Relaxed crystal structures

Sr2Ga3Si4 (I4/mmm), relaxed in r2SCAN:
{"group": "I4/mmm", "cell": {"a": 6.518, "c": 9.059}, "sites": [["Sr", "4d", 0, 0.5, 0.25], ["Ga", "2a", 0, 0, 0], ["Ga", "4e", 0, 0, 0.2925], ["Si", "8h", 0.3057, 0.3057, 0]]}

Sr2Ga3Si4 (Ibam), relaxed in r2SCAN:
{"group": "Ibam", "cell": {"a": 6.405, "b": 12.725, "c": 9.646}, "sites": [["Sr", "8j", 0.7248, 0.1158, 0], ["Ga", "4a", 0, 0, 0.25], ["Ga", "8g", 0, 0.2644, 0.25], ["Si", "16k", 0.2249, 0.1319, 0.1229]]}

Sr2Ga3Si4 (P-3m1), relaxed in r2SCAN:
{"group": "P-3m1", "cell": {"a": 7.587, "c": 26.464}, "sites": [["Si", "2d", "1/3", "2/3", 0.017], ["Si", "6i", 0.8323, 0.1677, 0.0143], ["Si", "2d", "1/3", "2/3", 0.1059], ["Si", "6i", 0.829, 0.171, 0.1047], ["Si", "2c", 0, 0, 0.1238], ["Si", "6i", 0.4987, 0.5013, 0.1393], ["Sr", "2c", 0, 0, 0.2385], ["Sr", "2d", "1/3", "2/3", 0.2309], ["Sr", "2d", "2/3", "1/3", 0.2272], ["Ga", "12j", 0.3345, 0.0007, 0.3209], ["Sr", "2c", 0, 0, 0.4117], ["Sr", "2d", "1/3", "2/3", 0.4107], ["Sr", "2d", "2/3", "1/3", 0.4106], ["Ga", "6h", 0.3337, 0, 0.5]]}

Sr2Ga3Si4 (C2/m), relaxed in r2SCAN:
{"group": "C2/m", "cell": {"a": 10.7, "b": 4.142, "c": 19.672, "beta": 109.16}, "sites": [["Si", "4i", 0.0652, 0, 0.0617], ["Si", "4i", 0.2644, 0, 0.034], ["Ga", "4i", 0.502, 0, 0.1076], ["Si", "4i", 0.5705, 0, 0.2398], ["Ga", "4i", 0.1834, 0, 0.2897], ["Si", "4i", 0.2548, 0, 0.4234], ["Ga", "4i", 0.8706, 0, 0.4793], ["Sr", "4i", 0.8223, 0, 0.1765], ["Sr", "4i", 0.5185, 0, 0.3867]]}

Sr2Ga3Si7 (C2/m), no spin, relaxed in r2SCAN:
{"group": "C2/m", "cell": {"a": 11.823, "b": 4.044, "c": 23.633, "beta": 105.87}, "sites": [["Si", "4i", 0.9069, 0, 0.0059], ["Si", "4i", 0.4007, 0, 0.0586], ["Si", "4i", 0.2281, 0, 0.0875], ["Si", "4i", 0.7312, 0, 0.1444], ["Si", "4i", 0.5317, 0, 0.153], ["Ga", "4i", 0.9647, 0, 0.1904], ["Si", "4i", 0.0651, 0, 0.2956], ["Ga", "4i", 0.6607, 0, 0.33], ["Si", "4i", 0.8293, 0, 0.4122], ["Ga", "4i", 0.4141, 0, 0.4572], ["Sr", "4i", 0.3444, 0, 0.2776], ["Sr", "4i", 0.1207, 0, 0.4363]]}

Sr2Ga3Si4 (C2/m), relaxed in r2SCAN:
{"group": "C2/m", "cell": {"a": 11.303, "b": 4.138, "c": 70.167, "beta": 97.22}, "sites": [["Si", "4i", 0.901, 0, 0.0029], ["Si", "4i", 0.3932, 0, 0.0206], ["Si", "4i", 0.1916, 0, 0.0289], ["Ga", "4i", 0.6018, 0, 0.0401], ["Sr", "4i", 0.8979, 0, 0.0583], ["Si", "4i", 0.6327, 0, 0.0758], ["Si", "4i", 0.4666, 0, 0.0948], ["Ga", "4i", 0.2364, 0, 0.0879], ["Si", "4i", 0.2104, 0, 0.1218], ["Si", "4i", 0.9955, 0, 0.1135], ["Ga", "4i", 0.8172, 0, 0.1328], ["Sr", "4i", 0.5551, 0, 0.1511], ["Si", "4i", 0.8496, 0, 0.1686], ["Si", "4i", 0.0456, 0, 0.1877], ["Ga", "4i", 0.2648, 0, 0.1807], ["Si", "4i", 0.345, 0, 0.2147], ["Si", "4i", 0.5466, 0, 0.2066], ["Ga", "4i", 0.7554, 0, 0.2253], ["Si", "4i", 0.7636, 0, 0.2607], ["Ga", "4i", 0.3479, 0, 0.273], ["Si", "4i", 0.4619, 0, 0.3038], ["Ga", "4i", 0.0338, 0, 0.3174], ["Si", "4i", 0.1867, 0, 0.3442], ["Ga", "4i", 0.7621, 0, 0.3585], ["Ga", "4i", 0.9092, 0, 0.3872], ["Ga", "4i", 0.481, 0, 0.4018], ["Si", "4i", 0.6318, 0, 0.4294], ["Ga", "4i", 0.201, 0, 0.4444], ["Si", "4i", 0.3502, 0, 0.4719], ["Ga", "4i", 0.932, 0, 0.4851], ["Sr", "4i", 0.0404, 0, 0.2455], ["Sr", "4i", 0.7454, 0, 0.3072], ["Sr", "4i", 0.474, 0, 0.3519], ["Sr", "4i", 0.1951, 0, 0.3942], ["Sr", "4i", 0.9176, 0, 0.4366], ["Sr", "4i", 0.641, 0, 0.479]]}

Sr2Ga3Si4 (C2/m), relaxed in r2SCAN:
{"group": "C2/m", "cell": {"a": 10.848, "b": 4.042, "c": 19.686, "beta": 108.97}, "sites": [["Si", "4i", 0.0648, 0, 0.0615], ["Si", "4i", 0.2636, 0, 0.0353], ["Ga", "4i", 0.4979, 0, 0.108], ["Si", "4i", 0.561, 0, 0.2396], ["Si", "4i", 0.1799, 0, 0.2896], ["Ga", "4i", 0.2464, 0, 0.4237], ["Ga", "4i", 0.8737, 0, 0.4824], ["Sr", "4i", 0.8128, 0, 0.182], ["Sr", "4i", 0.5054, 0, 0.3847]]}

Sr2Ga3Si4 (C2/m), relaxed in r2SCAN:
{"group": "C2/m", "cell": {"a": 12.105, "b": 4.112, "c": 68.802, "beta": 98.36}, "sites": [["Si", "4i", 0.9088, 0, 0.0032], ["Si", "4i", 0.3846, 0, 0.0204], ["Si", "4i", 0.2035, 0, 0.0276], ["Si", "4i", 0.6793, 0, 0.0447], ["Si", "4i", 0.4968, 0, 0.0512], ["Si", "4i", 0.9726, 0, 0.0683], ["Si", "4i", 0.7919, 0, 0.0755], ["Si", "4i", 0.2689, 0, 0.0928], ["Si", "4i", 0.0842, 0, 0.099], ["Ga", "4i", 0.5663, 0, 0.1169], ["Si", "4i", 0.3666, 0, 0.1251], ["Ga", "4i", 0.7758, 0, 0.1367], ["Si", "4i", 0.8178, 0, 0.1725], ["Ga", "4i", 0.3987, 0, 0.1851], ["Si", "4i", 0.5136, 0, 0.2167], ["Ga", "4i", 0.0935, 0, 0.2295], ["Ga", "4i", 0.2401, 0, 0.2578], ["Si", "4i", 0.8184, 0, 0.2721], ["Ga", "4i", 0.9662, 0, 0.3002], ["Ga", "4i", 0.5349, 0, 0.3152], ["Si", "4i", 0.6826, 0, 0.3433], ["Ga", "4i", 0.2638, 0, 0.357], ["Ga", "4i", 0.4039, 0, 0.3865], ["Si", "4i", 0.9855, 0, 0.4003], ["Ga", "4i", 0.1351, 0, 0.428], ["Ga", "4i", 0.6985, 0, 0.4438], ["Si", "4i", 0.8485, 0, 0.4714], ["Ga", "4i", 0.4302, 0, 0.4852], ["Sr", "4i", 0.0717, 0, 0.1531], ["Sr", "4i", 0.8, 0, 0.2195], ["Sr", "4i", 0.5259, 0, 0.265], ["Sr", "4i", 0.2506, 0, 0.3074], ["Sr", "4i", 0.9749, 0, 0.3505], ["Sr", "4i", 0.6932, 0, 0.393], ["Sr", "4i", 0.417, 0, 0.4359], ["Sr", "4i", 0.1408, 0, 0.4788]]}

Sr2Ga3Si4 (Cm), relaxed in r2SCAN:
{"group": "Cm", "cell": {"a": 10.692, "b": 4.147, "c": 19.662, "beta": 109.04}, "sites": [["Si", "2a", 0.0598, 0, 0.0637], ["Si", "2a", 0.2596, 0, 0.036], ["Ga", "2a", 0.4973, 0, 0.1098], ["Si", "2a", 0.9298, 0, 0.9403], ["Si", "2a", 0.7316, 0, 0.9688], ["Ga", "2a", 0.4954, 0, 0.8963], ["Si", "2a", 0.5662, 0, 0.2418], ["Ga", "2a", 0.1663, 0, 0.2968], ["Si", "2a", 0.2427, 0, 0.4294], ["Ga", "2a", 0.8611, 0, 0.4813], ["Si", "2a", 0.9349, 0, 0.6142], ["Ga", "2a", 0.8081, 0, 0.7127], ["Ga", "2a", 0.5519, 0, 0.6731], ["Si", "2a", 0.4252, 0, 0.7635], ["Sr", "2a", 0.817, 0, 0.1771], ["Sr", "2a", 0.5064, 0, 0.3893], ["Sr", "2a", 0.2008, 0, 0.581], ["Sr", "2a", 0.1725, 0, 0.8234]]}

Sr2Ga3Si4 (Cmc21), relaxed in r2SCAN:
{"group": "Cmc2_1", "cell": {"a": 4.163, "b": 10.763, "c": 74.951}, "sites": [["Si", "4a", 0, 0.2824, 0.973], ["Si", "4a", 0, 0.464, 0.9932], ["Ga", "4a", 0, 0.6907, 0.9853], ["Si", "4a", 0, 0.7396, 0.0171], ["Si", "4a", 0, 0.9529, 0.0096], ["Ga", "4a", 0, 0.1475, 0.0278], ["Sr", "4a", 0, 0.4247, 0.0438], ["Si", "4a", 0, 0.1355, 0.0607], ["Ga", "4a", 0, 0.6851, 0.075], ["Sr", "4a", 0, 0.9811, 0.0978], ["Si", "4a", 0, 0.6961, 0.1076], ["Ga", "4a", 0, 0.2815, 0.1203], ["Ga", "4a", 0, 0.5105, 0.1289], ["Si", "4a", 0, 0.2387, 0.1529], ["Si", "4a", 0, 0.0252, 0.1458], ["Ga", "4a", 0, 0.831, 0.1642], ["Sr", "4a", 0, 0.5505, 0.178], ["Si", "4a", 0, 0.8411, 0.1971], ["Ga", "4a", 0, 0.3193, 0.2124], ["Si", "4a", 0, 0.3209, 0.2444], ["Sr", "4a", 0, 0.0343, 0.2332], ["Ga", "4a", 0, 0.7362, 0.2577], ["Sr", "4a", 0, 0.454, 0.2806], ["Si", "4a", 0, 0.7382, 0.2914], ["Ga", "4a", 0, 0.1466, 0.3037], ["Si", "4a", 0, 0.9198, 0.3115], ["Si", "4a", 0, 0.1955, 0.3354], ["Si", "4a", 0, 0.4088, 0.3278], ["Ga", "4a", 0, 0.6034, 0.3461], ["Sr", "4a", 0, 0.8811, 0.3617], ["Si", "4a", 0, 0.5899, 0.379], ["Ga", "4a", 0, 0.1342, 0.3937], ["Si", "4a", 0, 0.134, 0.426], ["Sr", "4a", 0, 0.4205, 0.4157], ["Ga", "4a", 0, 0.7186, 0.4393], ["Sr", "4a", 0, 1.0022, 0.4623]]}

SrGa2Si2 (Pnma), no spin, relaxed in r2SCAN:
{"group": "Pnma", "cell": {"a": 9.862, "b": 4.171, "c": 10.605}, "sites": [["Si", "4c", 0.1351, 0.25, 0.9559], ["Ga", "4c", 0.9596, 0.25, 0.1311], ["Ga", "4c", 0.8854, 0.25, 0.5509], ["Si", "4c", 0.0265, 0.25, 0.3518], ["Sr", "4c", 0.2515, 0.25, 0.6701]]}

Sr2Ga3Si4 (P21/m), relaxed in r2SCAN:
{"group": "P2_1/m", "cell": {"a": 10.581, "b": 4.144, "c": 18.152, "beta": 96.9}, "sites": [["Ga", "2e", 0.8642, 0.25, 0.9786], ["Si", "2e", 0.0599, 0.25, 0.0743], ["Sr", "2e", 0.3582, 0.25, 0.137], ["Ga", "2e", 0.0934, 0.25, 0.2108], ["Si", "2e", 0.9149, 0.25, 0.2909], ["Ga", "2e", 0.683, 0.25, 0.2538], ["Si", "2e", 0.5261, 0.25, 0.3526], ["Sr", "2e", 0.2527, 0.25, 0.4001], ["Si", "2e", 0.552, 0.25, 0.4854], ["Si", "2e", 0.6501, 0.25, 0.0144], ["Ga", "2e", 0.4352, 0.25, 0.9357], ["Sr", "2e", 0.1404, 0.25, 0.8628], ["Si", "2e", 0.4143, 0.25, 0.7986], ["Ga", "2e", 0.5696, 0.25, 0.7027], ["Si", "2e", 0.8003, 0.25, 0.7405], ["Ga", "2e", 0.9788, 0.25, 0.6563], ["Sr", "2e", 0.2443, 0.25, 0.6036], ["Si", "2e", 0.9461, 0.25, 0.515]]}

Sr2Ga3Si4 (P21/m), relaxed in r2SCAN:
{"group": "P2_1/m", "cell": {"a": 9.343, "b": 4.071, "c": 22.021, "beta": 102.05}, "sites": [["Sr", "2e", 0.04, 0.25, 0.0855], ["Sr", "2e", 0.3741, 0.25, 0.7428], ["Sr", "2e", 0.5425, 0.25, 0.0853], ["Sr", "2e", 0.8757, 0.25, 0.7518], ["Ga", "2e", 0.1913, 0.25, 0.8584], ["Ga", "2e", 0.4097, 0.25, 0.324], ["Ga", "2e", 0.6697, 0.25, 0.8568], ["Ga", "2e", 0.7383, 0.25, 0.9703], ["Ga", "2e", 0.9142, 0.25, 0.3186], ["Ga", "2e", 0.9369, 0.25, 0.6216], ["Si", "2e", 0.0306, 0.25, 0.5279], ["Si", "2e", 0.2349, 0.25, 0.971], ["Si", "2e", 0.2819, 0.25, 0.5727], ["Si", "2e", 0.3465, 0.25, 0.2029], ["Si", "2e", 0.4931, 0.25, 0.5289], ["Si", "2e", 0.6669, 0.25, 0.6252], ["Si", "2e", 0.6879, 0.25, 0.3666], ["Si", "2e", 0.8527, 0.25, 0.2002]]}
